Relaxed structures: amorphous Ge0.7Zr0.3O2 on 4H-SiC

The learned potential PET-MAD made the insulator by melting and quenching. DFT then relaxed each cell, the stacks only partly.

A periodic stack with two interfaces, and hydrogen caps where the channel is cut (C120Ge24H24O80Si120Zr10), relaxed in r2SCAN:
378
Lattice="9.2284 5.328 0 -9.2284 5.328 0 0 0 45.9298" pbc="T T T"
Si -6.145 5.317 0
Si 3.091 5.32 0.001
Si 1.546 7.961 0.014
Si 4.609 7.968 -0.004
Si -3.048 5.309 0.07
Si -4.603 7.953 0.083
Si -1.545 7.962 0.103
C 0.008 1.754 0.533
C -4.608 4.421 0.601
C 1.551 4.418 0.587
C 4.637 4.426 0.581
C 0.011 7.073 0.62
C 6.159 7.086 0.588
C 1.545 9.748 0.597
C -1.523 4.419 0.672
C -6.15 7.084 0.661
C -3.08 7.076 0.697
C 3.084 7.086 0.663
C -1.536 9.746 0.67
Si 0.002 1.773 2.482
Si -4.615 4.435 2.511
Si -1.534 4.435 2.534
Si 1.54 4.435 2.501
Si 4.621 4.44 2.504
Si 7.69 4.439 2.532
Si -6.155 7.1 2.532
Si 0.005 7.095 2.517
Si 3.078 7.101 2.527
Si 6.153 7.1 2.499
Si 1.539 9.764 2.505
Si -3.079 7.098 2.554
C -1.538 0.888 3.142
C 1.538 0.888 3.142
C -6.152 3.552 3.142
C -3.076 3.552 3.142
C 0 3.552 3.142
C 3.076 3.552 3.142
C 6.152 3.552 3.142
C -4.614 6.216 3.142
C -1.538 6.216 3.142
C 1.538 6.216 3.142
C 4.614 6.216 3.142
C 0 8.88 3.142
Si -1.538 0.888 5.036
Si 1.538 0.888 5.036
Si -6.152 3.552 5.036
Si -3.076 3.552 5.036
Si 0 3.552 5.036
Si 3.076 3.552 5.036
Si 6.152 3.552 5.036
Si -4.614 6.216 5.036
Si -1.538 6.216 5.036
Si 1.538 6.216 5.036
Si 4.614 6.216 5.036
Si 0 8.88 5.036
C -3.076 1.776 5.666
C 0 1.776 5.666
C 3.076 1.776 5.666
C -7.69 4.44 5.666
C -4.614 4.44 5.666
C -1.538 4.44 5.666
C 1.538 4.44 5.666
C 4.614 4.44 5.666
C 7.69 4.44 5.666
C -3.076 7.104 5.666
C 0 7.104 5.666
C 3.076 7.104 5.666
Si -3.076 1.776 7.554
Si 0 1.776 7.554
Si 3.076 1.776 7.554
Si -7.69 4.44 7.554
Si -4.614 4.44 7.554
Si -1.538 4.44 7.554
Si 1.538 4.44 7.554
Si 4.614 4.44 7.554
Si 7.69 4.44 7.554
Si -3.076 7.104 7.554
Si 0 7.104 7.554
Si 3.076 7.104 7.554
C 0 0 8.178
C -4.614 2.664 8.178
C -1.538 2.664 8.178
C 1.538 2.664 8.178
C 4.614 2.664 8.178
C -6.152 5.328 8.178
C -3.076 5.328 8.178
C 0 5.328 8.178
C 3.076 5.328 8.178
C 6.152 5.328 8.178
C -1.538 7.992 8.178
C 1.538 7.992 8.178
Si 0 0 10.071
Si -4.614 2.664 10.071
Si -1.538 2.664 10.071
Si 1.538 2.664 10.071
Si 4.614 2.664 10.071
Si -6.152 5.328 10.071
Si -3.076 5.328 10.071
Si 0 5.328 10.071
Si 3.076 5.328 10.071
Si 6.152 5.328 10.071
Si -1.538 7.992 10.071
Si 1.538 7.992 10.071
C -3.076 1.776 10.702
C 0 1.776 10.702
C 3.076 1.776 10.702
C -7.69 4.44 10.702
C -4.614 4.44 10.702
C -1.538 4.44 10.702
C 1.538 4.44 10.702
C 4.614 4.44 10.702
C 7.69 4.44 10.702
C -3.076 7.104 10.702
C 0 7.104 10.702
C 3.076 7.104 10.702
H -3.076 1.776 11.772
H 0 1.776 11.772
H 3.076 1.776 11.772
H -7.69 4.44 11.772
H -4.614 4.44 11.772
H -1.538 4.44 11.772
H 1.538 4.44 11.772
H 4.614 4.44 11.772
H 7.69 4.44 11.772
H -3.076 7.104 11.772
H 0 7.104 11.772
H 3.076 7.104 11.772
H -3.076 1.776 15.632
H 0 1.776 15.632
H 3.076 1.776 15.632
H -7.69 4.44 15.632
H -4.614 4.44 15.632
H -1.538 4.44 15.632
H 1.538 4.44 15.632
H 4.614 4.44 15.632
H 7.69 4.44 15.632
H -3.076 7.104 15.632
H 0 7.104 15.632
H 3.076 7.104 15.632
C -3.076 1.776 16.702
C 0 1.776 16.702
C 3.076 1.776 16.702
C -7.69 4.44 16.702
C -4.614 4.44 16.702
C -1.538 4.44 16.702
C 1.538 4.44 16.702
C 4.614 4.44 16.702
C 7.69 4.44 16.702
C -3.076 7.104 16.702
C 0 7.104 16.702
C 3.076 7.104 16.702
Si 0 0 17.333
Si -4.614 2.664 17.333
Si -1.538 2.664 17.333
Si 1.538 2.664 17.333
Si 4.614 2.664 17.333
Si -6.152 5.328 17.333
Si -3.076 5.328 17.333
Si 0 5.328 17.333
Si 3.076 5.328 17.333
Si 6.152 5.328 17.333
Si -1.538 7.992 17.333
Si 1.538 7.992 17.333
C 0 0 19.227
C -4.614 2.664 19.227
C -1.538 2.664 19.227
C 1.538 2.664 19.227
C 4.614 2.664 19.227
C -6.152 5.328 19.227
C -3.076 5.328 19.227
C 0 5.328 19.227
C 3.076 5.328 19.227
C 6.152 5.328 19.227
C -1.538 7.992 19.227
C 1.538 7.992 19.227
Si -3.076 1.776 19.85
Si 0 1.776 19.85
Si 3.076 1.776 19.85
Si -7.69 4.44 19.85
Si -4.614 4.44 19.85
Si -1.538 4.44 19.85
Si 1.538 4.44 19.85
Si 4.614 4.44 19.85
Si 7.69 4.44 19.85
Si -3.076 7.104 19.85
Si 0 7.104 19.85
Si 3.076 7.104 19.85
C -3.076 1.776 21.738
C 0 1.776 21.738
C 3.076 1.776 21.738
C -7.69 4.44 21.738
C -4.614 4.44 21.738
C -1.538 4.44 21.738
C 1.538 4.44 21.738
C 4.614 4.44 21.738
C 7.69 4.44 21.738
C -3.076 7.104 21.738
C 0 7.104 21.738
C 3.076 7.104 21.738
Si -1.538 0.888 22.369
Si 1.538 0.888 22.369
Si -6.152 3.552 22.369
Si -3.076 3.552 22.369
Si 0 3.552 22.369
Si 3.076 3.552 22.369
Si 6.152 3.552 22.369
Si -4.614 6.216 22.369
Si -1.538 6.216 22.369
Si 1.538 6.216 22.369
Si 4.614 6.216 22.369
Si 0 8.88 22.369
C -1.538 0.888 24.262
C 1.538 0.888 24.262
C -6.152 3.552 24.262
C -3.076 3.552 24.262
C 0 3.552 24.262
C 3.076 3.552 24.262
C 6.152 3.552 24.262
C -4.614 6.216 24.262
C -1.538 6.216 24.262
C 1.538 6.216 24.262
C 4.614 6.216 24.262
C 0 8.88 24.262
Si -0.002 1.784 24.865
Si -1.547 4.444 24.92
Si 1.541 4.443 24.909
Si 4.615 4.442 24.88
Si 7.681 4.445 24.881
Si -4.616 4.451 24.922
Si -6.156 7.101 24.909
Si -3.073 7.107 24.881
Si 0.002 7.094 24.875
Si 3.084 7.109 24.899
Si 6.146 7.103 24.909
Si 1.537 9.767 24.865
C -0.01 1.808 26.718
C 4.61 4.448 26.742
C -3.061 7.14 26.748
C 0.007 7.083 26.741
C 1.511 9.767 26.722
C 3.064 1.778 26.828
C -4.628 4.492 26.839
C -1.568 4.459 26.842
C 1.549 4.459 26.817
C 7.67 4.463 26.768
C 3.093 7.134 26.792
C 6.131 7.11 26.811
Si -0.016 0.027 27.284
Si -1.498 8.01 27.333
Si 1.523 7.989 27.331
Si -1.556 2.664 27.393
Si 1.519 2.68 27.409
Si 4.626 2.688 27.354
Si -6.225 5.316 27.445
Si -0.002 5.327 27.441
Si 6.12 5.322 27.44
Si 3.109 5.351 27.405
Si -4.605 2.72 27.452
Si -3.089 5.415 27.478
O 0.02 0.13 28.93
O -1.415 7.995 28.946
O -1.466 2.517 29.037
O 4.701 2.765 28.989
O 3.261 5.396 29.022
O 1.451 8.011 28.965
O 1.338 2.608 29.053
O -4.506 2.871 29.072
O -6.489 5.21 29.08
O 6.037 5.248 29.087
O -0.031 5.306 29.057
O -3.101 5.685 29.112
Ge -0.05 1.726 29.693
Ge 1.768 9.371 30.028
Ge 4.602 5.186 30.149
Ge -3.599 7.108 30.097
Ge -0.866 8.124 30.607
Ge -4.717 2.895 30.814
Ge 0.274 5.234 30.767
O 0.276 9.392 31.003
O 1.866 4.936 31.249
O -4.741 6.444 31.208
O -2.519 7.996 31.186
O 2.931 8.851 31.203
O 4.739 6.572 31.253
O 0.011 1.432 31.385
O 4.395 4.007 31.385
O -0.166 6.77 31.428
O -0.782 4.057 31.565
O -3.749 3.877 31.912
Ge -0.107 2.756 32.544
Ge -4.363 5.409 32.534
Zr 2.95 4.283 32.801
O 1.387 3.088 33.274
O -5.882 5.631 33.341
O -1.283 2.152 33.738
O -3.126 5.976 33.652
O 1.916 8.595 33.778
O 2.645 5.905 33.958
Ge -6.896 4.81 34.448
O 3.805 3.45 34.457
Ge 1.677 7.115 34.671
O -3.914 2.528 34.779
O -0.005 6.648 34.774
O 1.077 0.633 34.892
Ge -2.235 2.908 34.94
Zr -1.914 6.372 35.1
O -1.466 4.4 35.506
O -5.982 4.612 35.943
Ge 3.664 3.874 36.094
O 0.661 8.875 36.079
O -2.159 8.068 36.212
O 2.607 7.258 36.296
O 4.789 5.179 36.371
Ge 0.572 0.787 36.555
Zr 4.686 7.086 36.557
O 0.377 2.491 36.779
O -2.444 2.57 36.789
O 8.17 5.452 36.821
Ge -0.91 9.032 36.839
O 3.968 2.328 36.852
O -3.102 5.584 36.955
O 2.276 4.475 37.119
Zr -5.138 5.841 37.386
Ge -2.133 4.181 37.486
Zr 1.997 8.757 37.601
O -7.496 5.512 37.794
Ge 1.001 3.627 37.927
O -5.13 3.681 37.987
O -0.502 4.684 38.132
O -0.152 8.579 38.435
O 5.267 6.786 38.536
O -2.725 4.074 39.239
O -5.326 6.425 39.326
O -1.033 1.598 39.426
O 2.535 7.755 39.426
O 6.643 4.559 39.513
O 1.158 3.093 39.583
Ge 6.576 6.273 39.612
Zr -4.614 3.009 39.907
O -1.999 6.88 40.081
Zr -1.233 8.661 40.215
Zr -1.136 5.114 40.278
O 0.671 5.882 40.534
Ge 1.59 7.312 40.835
Ge -5.693 6.003 40.91
Zr 0.156 1.957 40.968
O 5.802 7.121 40.953
O -5.304 4.368 41.228
O 0.537 8.62 41.233
O 2.059 1.246 41.819
O -0.659 3.58 41.838
O 8.282 5.819 41.852
O 2.978 7.033 41.899
O -1.985 5.541 42.188
O -4.82 6.971 42.152
O -2.158 8.86 42.206
Zr -2.906 7.152 43.066
Ge 7.725 4.894 43.209
Ge -1.371 4.342 43.394
Ge -6.169 6.984 43.452
Ge 3.07 7.084 43.621
O 1.792 2.614 44.228
O 6.344 5.297 44.242
O -1.629 2.826 44.265
O -0.079 5.171 44.274
O -6.14 5.439 44.282
O 3.12 5.453 44.287
O 1.645 7.859 44.302
O 4.47 7.918 44.277
O -0.108 10.394 44.28
O -2.87 5.355 44.359
O -4.624 7.762 44.352
O -1.679 7.931 44.422
Si 1.579 2.642 45.893
Si -1.549 2.674 45.912
Si -0.002 5.292 45.919
Si 6.199 5.306 45.891
Si -0.016 10.591 45.908

A periodic stack with two interfaces, and hydrogen caps where the channel is cut (C120Ge24H24O80Si120Zr10), relaxed in r2SCAN:
378
Lattice="9.2284 5.328 0 -9.2284 5.328 0 0 0 45.628" pbc="T T T"
Si 4.629 2.677 0.039
Si -3.073 5.342 0.007
Si 3.078 5.3 0.028
Si -1.523 2.681 0.064
Si 6.145 5.342 0.063
C -7.685 4.447 0.517
C 0.008 1.753 0.605
C 3.085 1.786 0.638
C -4.609 4.433 0.627
C 1.516 4.434 0.618
C -1.537 4.458 0.63
C -3.047 7.113 0.622
C 0.045 7.13 0.624
C 3.124 7.092 0.618
C -1.541 9.749 0.586
C -3.058 1.774 0.691
C 4.629 4.429 0.663
Si -3.075 1.779 2.538
Si 0.003 1.769 2.492
Si 3.076 1.78 2.51
Si -7.693 4.446 2.458
Si -4.614 4.439 2.506
Si -1.538 4.449 2.509
Si 1.529 4.441 2.499
Si 4.618 4.438 2.529
Si -3.067 7.111 2.504
Si 0.009 7.114 2.495
Si 3.084 7.107 2.5
Si -1.535 9.764 2.486
C -1.538 0.888 3.142
C 1.538 0.888 3.142
C -6.152 3.552 3.142
C -3.076 3.552 3.142
C 0 3.552 3.142
C 3.076 3.552 3.142
C 6.152 3.552 3.142
C -4.614 6.216 3.142
C -1.538 6.216 3.142
C 1.538 6.216 3.142
C 4.614 6.216 3.142
C 0 8.88 3.142
Si -1.538 0.888 5.036
Si 1.538 0.888 5.036
Si -6.152 3.552 5.036
Si -3.076 3.552 5.036
Si 0 3.552 5.036
Si 3.076 3.552 5.036
Si 6.152 3.552 5.036
Si -4.614 6.216 5.036
Si -1.538 6.216 5.036
Si 1.538 6.216 5.036
Si 4.614 6.216 5.036
Si 0 8.88 5.036
C -3.076 1.776 5.666
C 0 1.776 5.666
C 3.076 1.776 5.666
C -7.69 4.44 5.666
C -4.614 4.44 5.666
C -1.538 4.44 5.666
C 1.538 4.44 5.666
C 4.614 4.44 5.666
C 7.69 4.44 5.666
C -3.076 7.104 5.666
C 0 7.104 5.666
C 3.076 7.104 5.666
Si -3.076 1.776 7.554
Si 0 1.776 7.554
Si 3.076 1.776 7.554
Si -7.69 4.44 7.554
Si -4.614 4.44 7.554
Si -1.538 4.44 7.554
Si 1.538 4.44 7.554
Si 4.614 4.44 7.554
Si 7.69 4.44 7.554
Si -3.076 7.104 7.554
Si 0 7.104 7.554
Si 3.076 7.104 7.554
C 0 0 8.178
C -4.614 2.664 8.178
C -1.538 2.664 8.178
C 1.538 2.664 8.178
C 4.614 2.664 8.178
C -6.152 5.328 8.178
C -3.076 5.328 8.178
C 0 5.328 8.178
C 3.076 5.328 8.178
C 6.152 5.328 8.178
C -1.538 7.992 8.178
C 1.538 7.992 8.178
Si 0 0 10.071
Si -4.614 2.664 10.071
Si -1.538 2.664 10.071
Si 1.538 2.664 10.071
Si 4.614 2.664 10.071
Si -6.152 5.328 10.071
Si -3.076 5.328 10.071
Si 0 5.328 10.071
Si 3.076 5.328 10.071
Si 6.152 5.328 10.071
Si -1.538 7.992 10.071
Si 1.538 7.992 10.071
C -3.076 1.776 10.702
C 0 1.776 10.702
C 3.076 1.776 10.702
C -7.69 4.44 10.702
C -4.614 4.44 10.702
C -1.538 4.44 10.702
C 1.538 4.44 10.702
C 4.614 4.44 10.702
C 7.69 4.44 10.702
C -3.076 7.104 10.702
C 0 7.104 10.702
C 3.076 7.104 10.702
H -3.076 1.776 11.772
H 0 1.776 11.772
H 3.076 1.776 11.772
H -7.69 4.44 11.772
H -4.614 4.44 11.772
H -1.538 4.44 11.772
H 1.538 4.44 11.772
H 4.614 4.44 11.772
H 7.69 4.44 11.772
H -3.076 7.104 11.772
H 0 7.104 11.772
H 3.076 7.104 11.772
H -3.076 1.776 15.632
H 0 1.776 15.632
H 3.076 1.776 15.632
H -7.69 4.44 15.632
H -4.614 4.44 15.632
H -1.538 4.44 15.632
H 1.538 4.44 15.632
H 4.614 4.44 15.632
H 7.69 4.44 15.632
H -3.076 7.104 15.632
H 0 7.104 15.632
H 3.076 7.104 15.632
C -3.076 1.776 16.702
C 0 1.776 16.702
C 3.076 1.776 16.702
C -7.69 4.44 16.702
C -4.614 4.44 16.702
C -1.538 4.44 16.702
C 1.538 4.44 16.702
C 4.614 4.44 16.702
C 7.69 4.44 16.702
C -3.076 7.104 16.702
C 0 7.104 16.702
C 3.076 7.104 16.702
Si 0 0 17.333
Si -4.614 2.664 17.333
Si -1.538 2.664 17.333
Si 1.538 2.664 17.333
Si 4.614 2.664 17.333
Si -6.152 5.328 17.333
Si -3.076 5.328 17.333
Si 0 5.328 17.333
Si 3.076 5.328 17.333
Si 6.152 5.328 17.333
Si -1.538 7.992 17.333
Si 1.538 7.992 17.333
C 0 0 19.227
C -4.614 2.664 19.227
C -1.538 2.664 19.227
C 1.538 2.664 19.227
C 4.614 2.664 19.227
C -6.152 5.328 19.227
C -3.076 5.328 19.227
C 0 5.328 19.227
C 3.076 5.328 19.227
C 6.152 5.328 19.227
C -1.538 7.992 19.227
C 1.538 7.992 19.227
Si -3.076 1.776 19.85
Si 0 1.776 19.85
Si 3.076 1.776 19.85
Si -7.69 4.44 19.85
Si -4.614 4.44 19.85
Si -1.538 4.44 19.85
Si 1.538 4.44 19.85
Si 4.614 4.44 19.85
Si 7.69 4.44 19.85
Si -3.076 7.104 19.85
Si 0 7.104 19.85
Si 3.076 7.104 19.85
C -3.076 1.776 21.738
C 0 1.776 21.738
C 3.076 1.776 21.738
C -7.69 4.44 21.738
C -4.614 4.44 21.738
C -1.538 4.44 21.738
C 1.538 4.44 21.738
C 4.614 4.44 21.738
C 7.69 4.44 21.738
C -3.076 7.104 21.738
C 0 7.104 21.738
C 3.076 7.104 21.738
Si -1.538 0.888 22.369
Si 1.538 0.888 22.369
Si -6.152 3.552 22.369
Si -3.076 3.552 22.369
Si 0 3.552 22.369
Si 3.076 3.552 22.369
Si 6.152 3.552 22.369
Si -4.614 6.216 22.369
Si -1.538 6.216 22.369
Si 1.538 6.216 22.369
Si 4.614 6.216 22.369
Si 0 8.88 22.369
C -1.538 0.888 24.262
C 1.538 0.888 24.262
C -6.152 3.552 24.262
C -3.076 3.552 24.262
C 0 3.552 24.262
C 3.076 3.552 24.262
C 6.152 3.552 24.262
C -4.614 6.216 24.262
C -1.538 6.216 24.262
C 1.538 6.216 24.262
C 4.614 6.216 24.262
C 0 8.88 24.262
Si -3.075 1.785 24.895
Si 0.003 1.779 24.941
Si 3.068 1.786 24.936
Si -4.618 4.447 24.908
Si -1.541 4.442 24.878
Si 1.535 4.447 24.903
Si 4.616 4.441 24.907
Si 7.686 4.443 24.89
Si -3.079 7.104 24.919
Si 0.001 7.105 24.886
Si 3.072 7.107 24.885
Si 1.533 9.77 24.928
C -1.548 4.426 26.719
C 7.665 4.428 26.745
C -0.008 7.091 26.746
C 3.062 7.096 26.733
C -3.081 1.786 26.76
C 3.047 1.787 26.843
C -4.636 4.444 26.785
C 4.618 4.428 26.785
C 1.522 4.456 26.776
C -3.086 7.08 26.814
C 1.512 9.754 26.838
C 0 1.765 26.863
Si -1.56 2.696 27.444
Si -3.072 5.294 27.44
Si -0.044 5.328 27.374
Si 3.081 5.342 27.413
Si 6.149 5.356 27.391
Si -1.534 7.993 27.397
Si 1.53 7.959 27.428
Si 4.592 7.994 27.393
Si 1.519 2.741 27.527
Si 4.613 2.67 27.481
Si -6.169 5.335 27.464
Si 9.169 5.302 27.485
O -2.983 5.103 29.037
O -0.222 5.305 29.014
O 3.125 5.369 29.015
O 6.229 5.451 29.01
O 1.51 7.757 29.049
O 4.49 7.903 28.983
O -1.369 8.017 29.006
O -1.572 2.827 29.053
O 1.495 2.987 29.135
O -6.206 5.333 29.069
O -4.603 7.992 29.089
O -0.268 10.483 29.096
Ge -1.666 4.337 30.052
Ge 7.47 4.892 30.122
Zr 3.319 7.007 30.32
Zr -0.093 7.175 30.387
Ge 1.454 4.082 30.572
Ge -6.017 5.095 30.785
O 6.487 3.766 31.046
O 1.478 5.865 30.976
Zr 4.698 2.871 31.066
O -1.604 5.965 31.061
O -0.203 3.672 31.191
O -4.606 6.036 31.29
O 3.199 8.786 31.299
O 2.881 3.546 31.409
O -2.626 3.702 31.534
O -7.402 5.892 31.525
O 8.138 5.913 31.451
O 0.149 8.792 31.455
O 4.641 6.283 31.578
Ge 0.375 10.415 32.057
Ge -1.431 2.894 32.662
Zr -2.858 5.755 32.676
O -3.994 7.514 33.089
Ge 5.136 6.387 33.219
O 0.03 2.265 33.419
O -2.59 1.824 33.547
O -1.587 6.959 33.536
O 5.08 4.728 33.677
O -1.661 4.305 33.848
O 0.404 10.248 33.809
O 3.886 7.128 34.261
Ge 5.494 3.263 34.457
O 1.086 7.051 34.507
O 2.383 4.567 34.592
Ge 0.247 1.106 34.719
Ge -5.835 4.62 34.65
O -3.967 5.012 34.653
Ge 2.524 6.266 34.954
O 1.846 1.642 35.273
Zr -0.752 7.358 35.255
O -2.282 8.832 35.41
Ge -2.445 4.49 35.461
O 4.324 2.687 35.622
Ge 2.652 3.154 35.629
O -0.773 0.734 36.029
O -1.554 5.795 36.172
O -6.196 4.234 36.402
O -2.655 3.125 36.472
O 5.063 5.37 36.762
O 2.623 6.831 36.76
O 0.234 8.476 36.775
O 2.135 3.853 37.111
Zr 7.079 5.018 37.09
Ge 1.906 8.54 37.223
Ge 4.047 6.268 37.828
Ge -2.869 2.738 38.205
O 7.024 6.49 38.412
O 4.605 7.82 38.371
O -1.935 8.939 38.425
Ge 2.49 3.875 38.82
O 1.607 8.612 38.974
O 3.268 5.433 39.125
O 3.732 2.705 39.24
O -0.358 6.224 39.177
O -2.286 3.912 39.275
Zr -0.494 8.104 39.438
O -6.237 5.496 39.51
O 0.996 3.649 39.575
Zr -0.711 4.567 40.282
Ge -7.447 4.616 40.396
Ge -5.865 6.917 40.531
O 0.03 10.103 40.484
O 1.867 1.152 41.495
O -0.899 8.074 41.471
O -4.498 6.449 41.554
O 2.527 8.953 41.608
O 2.913 3.366 41.701
O -1.631 5.594 41.737
O 6.012 4.049 41.81
O 1.004 6.429 41.843
O 6.976 6.569 41.806
O -0.139 3.341 41.874
O 3.842 6.5 41.944
Zr 7.856 4.64 42.206
Ge 1.346 2.685 42.284
Ge 2.381 7.376 42.348
Zr 4.288 4.619 42.492
Ge -0.627 6.649 42.679
Ge -2.924 1.849 43.243
Ge -4.547 6.289 43.258
O 8.973 5.252 43.867
O -1.371 7.938 43.901
O 1.561 2.538 44.005
O -4.349 2.65 43.971
O -5.941 5.474 43.966
O -3.184 5.472 43.997
O -0.122 5.504 44.01
O 6.041 5.485 44.033
O 1.793 7.895 43.955
O -4.579 7.961 43.991
O -1.628 2.659 44.08
O 3.135 5.127 44.077
Si 9.191 5.321 45.475
Si -4.559 2.665 45.621
Si 1.534 2.662 45.605
Si -6.127 5.353 45.595
Si -0.006 5.374 45.597
Si -1.486 7.977 45.554
Si 1.611 7.974 45.56
